Relaxed structures: R-3 CaMgC2O6(10-14) on F-43m BeS(100)

2 cells of CaMgC2O6(10-14) on 6 of BeS(100), with [1-210] along [001]; the film is strained by +1.4% and −4.5% in the plane and +2.6% along its normal. The learned potential PET-MAD placed the film on the substrate, for up to three pairs of terminations. DFT then relaxed up to 6 Å on each side of the interface, with the rest of the substrate held and the rest of the film rigid, and the same atoms of each slab alone.

The strained slab of R-3 CaMgC2O6(10-14) alone (28 C, 14 Ca, 14 Mg and 84 O atoms), relaxed in r2SCAN+rVV10:
140
Lattice="3.4399 3.4399 0 -10.3196 10.3196 0 0 0 33.6" pbc="T T F"
O -2.376 6.708 7.181
O -7.535 11.868 7.18
O -0.664 2.826 7.363
O -5.824 7.986 7.362
O 1.117 4.11 7.856
O -2.942 4.67 7.883
C -2.115 5.683 7.863
O -4.043 9.269 7.856
O -8.101 9.83 7.883
C -7.275 10.842 7.862
Ca -0.026 0.208 8.008
Ca -5.186 5.368 8.008
Mg -2.551 2.689 8.14
C 0.359 3.087 8.074
Mg -7.711 7.848 8.14
C -4.8 8.247 8.074
O -1.044 5.619 8.602
O -6.204 10.779 8.602
O 0.685 2.252 9.008
O -4.475 7.412 9.008
O -1.959 2.944 10.056
O -7.118 8.105 10.056
O -1.944 7.98 10.242
O -7.104 13.141 10.242
C -1.698 1.983 10.872
Mg 1.275 2.437 10.928
Ca -1.304 5.058 10.91
O -3.536 5.588 10.919
C -6.858 7.143 10.872
Mg -3.885 7.597 10.928
Ca -6.463 10.219 10.91
O -8.696 10.747 10.919
O 0.919 4.443 10.962
C -4.37 4.62 11.029
O -4.24 9.603 10.963
C -9.529 9.78 11.029
O -0.655 2.032 11.608
O -5.815 7.192 11.608
O -0.73 7.132 11.893
O -5.889 12.293 11.893
O 1.876 2.661 12.88
O -3.284 7.821 12.88
O -1.615 4.246 13.164
O -6.775 9.406 13.164
C -3.103 6.898 13.758
C -8.263 12.058 13.758
Ca -1.002 1.324 13.864
Mg -3.584 3.903 13.865
O 0.19 5.344 13.873
O -3.914 5.901 13.851
Ca -6.162 6.484 13.864
Mg -8.744 9.063 13.865
O -4.969 10.504 13.873
O -9.074 11.061 13.851
C -0.635 4.357 13.981
C -5.794 9.517 13.981
O -2.115 7.003 14.562
O -7.275 12.163 14.562
O -0.447 3.429 14.85
O -5.607 8.589 14.85
O -2.969 4.066 15.816
O -8.129 9.226 15.816
O 2.139 3.931 16.1
O -3.02 9.091 16.1
C -2.788 3.143 16.694
C -7.948 8.303 16.694
O 0.505 1.589 16.809
Mg 0.17 3.588 16.801
O -0.16 5.586 16.787
Ca -2.407 6.169 16.8
O -4.655 6.749 16.809
Mg -4.989 8.748 16.801
O -5.32 10.746 16.787
Ca -7.567 11.329 16.8
C -0.32 0.602 16.917
C -5.479 5.762 16.917
O -1.8 3.248 17.498
O -6.96 8.408 17.498
O -1.852 8.274 17.786
O -7.012 13.434 17.786
O 0.786 3.752 18.751
O -4.374 8.911 18.751
O -2.705 5.336 19.036
O -7.865 10.496 19.036
C 0.966 2.829 19.63
C -4.193 7.988 19.63
O 0.155 1.831 19.723
Ca -2.092 2.414 19.736
Mg -4.674 4.993 19.737
O -0.9 6.434 19.745
O -5.005 6.991 19.723
Ca -7.252 7.574 19.736
Mg -9.834 10.153 19.737
O -6.06 11.594 19.745
C -1.725 5.447 19.852
C -6.885 10.607 19.852
O 1.954 2.933 20.434
O -3.205 8.093 20.434
O -1.537 4.52 20.722
O -6.697 9.68 20.722
O -4.091 5.206 21.703
O -9.251 10.366 21.703
O 0.997 5.148 22.002
O -4.163 10.308 22.002
C -3.888 4.281 22.567
C -9.048 9.441 22.567
C -1.404 1.758 22.742
Ca 1.647 2.119 22.697
O -0.581 2.735 22.653
Mg -0.934 4.741 22.677
O -1.277 6.752 22.676
C -6.564 6.918 22.742
Ca -3.513 7.279 22.697
O -5.741 7.895 22.653
Mg -6.094 9.901 22.677
O -6.437 11.912 22.676
O -2.877 4.366 23.354
O -8.037 9.526 23.354
O 2.294 4.236 23.556
O -2.866 9.395 23.556
O -0.355 4.926 24.603
O -5.515 10.085 24.603
O 1.393 1.559 25.007
O -3.767 6.719 25.007
Mg -0.544 1.043 25.464
C -0.018 4.091 25.532
Mg -5.704 6.203 25.464
C -5.178 9.251 25.532
Ca -3.061 3.535 25.591
Ca -8.221 8.695 25.591
O -1.875 7.662 25.742
O -7.034 12.821 25.742
O -0.765 3.064 25.753
C -2.705 6.655 25.759
O -5.925 8.224 25.753
C -7.865 11.814 25.759
O 1.006 4.359 26.237
O -4.153 9.518 26.237
O -2.46 5.633 26.447
O -7.62 10.792 26.447

The interface (48 Be, 28 C, 14 Ca, 14 Mg, 84 O and 48 S atoms), relaxed in r2SCAN+rVV10:
236
Lattice="3.4399 3.4399 0 -10.3196 10.3196 0 0 0 56" pbc="T T F"
S -0.003 5.164 7.534
S -3.443 8.604 7.534
S -6.882 12.043 7.534
Be -1.294 5.158 8.958
Be 1.286 5.158 8.959
Be -4.734 8.598 8.958
Be -2.154 8.598 8.959
Be -8.174 12.038 8.958
Be -5.594 12.038 8.959
S -1.725 3.438 10.052
S 1.72 3.438 10.05
S -5.164 6.878 10.052
S -1.72 6.878 10.05
S -8.604 10.318 10.052
S -5.16 10.318 10.05
Be -0.002 0.022 11.277
Be -0.002 3.416 11.273
Be -3.442 3.462 11.277
Be -6.882 6.902 11.277
Be -3.442 6.855 11.273
Be -6.882 10.295 11.273
S 0 1.721 12.493
S -3.44 5.16 12.493
S 0 5.157 12.47
S -6.879 8.6 12.493
S -3.44 8.597 12.47
S -6.879 12.036 12.47
Be -1.72 1.72 13.69
Be 1.72 1.72 13.69
Be -5.16 5.16 13.69
Be -1.72 5.16 13.69
Be -8.6 8.6 13.69
Be -5.16 8.6 13.69
S -1.72 3.44 14.906
S 1.72 3.44 14.906
S -5.16 6.88 14.906
S -1.72 6.88 14.906
S -8.6 10.32 14.906
S -5.16 10.32 14.906
Be 0 0 16.123
Be -3.44 3.44 16.123
Be 0 3.44 16.123
Be -6.88 6.88 16.123
Be -3.44 6.88 16.123
Be -6.88 10.32 16.123
S 0 1.72 17.339
S -3.44 5.16 17.339
S 0 5.16 17.339
S -6.88 8.6 17.339
S -3.44 8.6 17.339
S -6.88 12.04 17.339
Be -1.72 1.72 18.555
Be 1.72 1.72 18.555
Be -5.16 5.16 18.555
Be -1.72 5.16 18.555
Be -8.6 8.6 18.555
Be -5.16 8.6 18.555
S -1.72 3.44 19.771
S 1.72 3.44 19.771
S -5.16 6.88 19.771
S -1.72 6.88 19.771
S -8.6 10.32 19.771
S -5.16 10.32 19.771
Be 0 0 20.987
Be -3.44 3.44 20.987
Be 0 3.44 20.987
Be -6.88 6.88 20.987
Be -3.44 6.88 20.987
Be -6.88 10.32 20.987
S 0.001 1.719 22.203
S -3.434 5.166 22.209
S 0.007 5.16 22.195
S -6.886 8.594 22.207
S -3.445 8.602 22.193
S -6.883 12.037 22.191
Be -5.178 5.185 23.403
Be -1.688 5.164 23.416
Be 1.707 5.153 23.417
Be -5.149 8.598 23.411
Be -8.584 12.031 23.409
Be -5.187 12.03 23.416
S -1.705 3.436 24.645
S 1.723 3.425 24.642
S -1.698 6.914 24.621
S -8.606 10.312 24.634
S -5.183 10.3 24.648
S -5.171 6.893 24.659
Be -3.411 6.524 25.72
Be 0.001 0.358 25.763
Be 0.019 3.026 25.776
Be -3.428 3.879 25.75
Be -6.914 7.26 25.773
Be -6.906 9.919 25.782
S -0.017 1.685 27.146
S -3.307 5.221 27.118
S -7.031 8.582 27.153
O -6.564 12.573 29.093
O -1.525 7.416 29.341
O 0.288 3.75 29.447
O -4.768 8.699 29.351
C -6.281 11.573 29.812
O -6.46 6.546 29.925
O -7.086 10.551 29.864
O -1.292 1.429 30.031
C -1.173 6.414 30.016
Ca -9.333 11.189 30.037
O -1.964 5.382 30.105
Ca -4.177 6.107 30.051
Mg -6.693 8.567 30.094
C -3.79 8.967 30.128
C 1.332 3.872 30.16
Mg -1.557 3.424 30.261
O -5.215 11.562 30.554
O -0.059 6.396 30.684
O 1.624 2.945 31.018
O -3.545 8.155 31.096
O -6.157 8.827 32.049
O -0.973 3.663 32.164
O -4.416 5.294 32.297
O -9.572 10.376 32.271
C -0.719 2.675 32.946
C -5.896 7.888 32.893
Ca -5.494 10.94 32.907
O -7.733 11.444 32.925
O -1.555 1.705 33.015
Mg 2.242 3.137 32.959
Ca -0.338 5.796 32.975
O -2.571 6.331 32.985
O -6.716 6.909 32.999
Mg -2.916 8.343 32.983
C -3.404 5.362 33.083
C -8.559 10.473 33.059
O -4.861 7.96 33.637
O 0.339 2.69 33.662
O -3.202 4.426 33.941
O -8.354 9.558 33.934
O 2.855 3.381 34.919
O -2.305 8.541 34.919
O -0.636 4.966 35.203
O -5.796 10.126 35.203
C -2.124 7.618 35.797
C -7.284 12.778 35.797
Ca -0.023 2.044 35.903
O -2.271 2.624 35.912
Mg -2.605 4.623 35.904
O -2.935 6.621 35.89
Ca -5.183 7.204 35.903
O -7.43 7.784 35.912
Mg -7.765 9.783 35.904
O -8.095 11.781 35.89
C 0.344 5.077 36.02
C -4.815 10.236 36.02
O -1.136 7.723 36.601
O -6.296 12.883 36.601
O 0.532 4.15 36.889
O -4.628 9.309 36.889
O -1.99 4.787 37.854
O -7.15 9.946 37.854
O -0.321 1.211 38.139
O -5.481 6.371 38.139
C -1.809 3.863 38.733
C -6.969 9.023 38.733
O 1.484 2.309 38.848
O -2.621 2.866 38.826
Mg 1.149 4.308 38.84
Ca -1.428 6.889 38.839
O -3.676 7.469 38.848
O -7.78 8.026 38.826
Mg -4.01 9.468 38.84
Ca -6.588 12.049 38.839
C 0.659 1.322 38.956
C -4.501 6.482 38.956
O -0.821 3.968 39.537
O -5.981 9.128 39.537
O -4.313 5.555 39.825
O -9.472 10.714 39.825
O 1.765 4.472 40.79
O -3.395 9.632 40.79
O -1.726 6.056 41.074
O -6.886 11.216 41.074
C 1.945 3.549 41.669
C -3.214 8.708 41.669
O 1.134 2.551 41.762
Ca -1.114 3.134 41.775
O -3.361 3.714 41.784
Mg -3.695 5.713 41.776
O -4.026 7.711 41.762
Ca -6.273 8.294 41.775
O -8.52 8.874 41.784
Mg -8.855 10.873 41.776
C -0.746 6.167 41.891
C -5.906 11.327 41.891
O 2.933 3.653 42.472
O -2.226 8.813 42.472
O -0.558 5.24 42.761
O -5.718 10.4 42.761
O -3.112 5.926 43.742
O -8.272 11.086 43.742
O -1.464 2.428 44.041
O -6.624 7.588 44.041
C -2.909 5.001 44.606
C -8.069 10.161 44.606
Ca 2.626 2.839 44.736
O 0.398 3.455 44.692
O -3.738 4.032 44.715
Mg 0.045 5.461 44.716
Ca -2.534 7.999 44.736
O -4.762 8.615 44.692
O -8.897 9.192 44.715
Mg -5.115 10.621 44.716
C -0.425 2.478 44.781
C -5.585 7.638 44.781
O -1.898 5.086 45.392
O -7.058 10.246 45.392
O -0.167 1.516 45.595
O -5.326 6.676 45.595
O 0.624 5.646 46.642
O -4.536 10.805 46.642
O -2.788 7.439 47.046
O -7.948 12.598 47.046
Mg 0.435 1.763 47.503
Mg -4.725 6.923 47.503
Ca -2.082 4.255 47.63
C 0.961 4.811 47.571
Ca -7.242 9.415 47.63
C -4.199 9.971 47.571
O 0.214 3.784 47.792
O -4.336 4.942 47.781
C -1.726 7.375 47.797
O -4.946 8.944 47.792
O -9.495 10.101 47.781
C -6.886 12.534 47.797
O -1.454 1.639 48.276
O -6.614 6.799 48.276
O -1.481 6.353 48.486
O -6.641 11.512 48.486
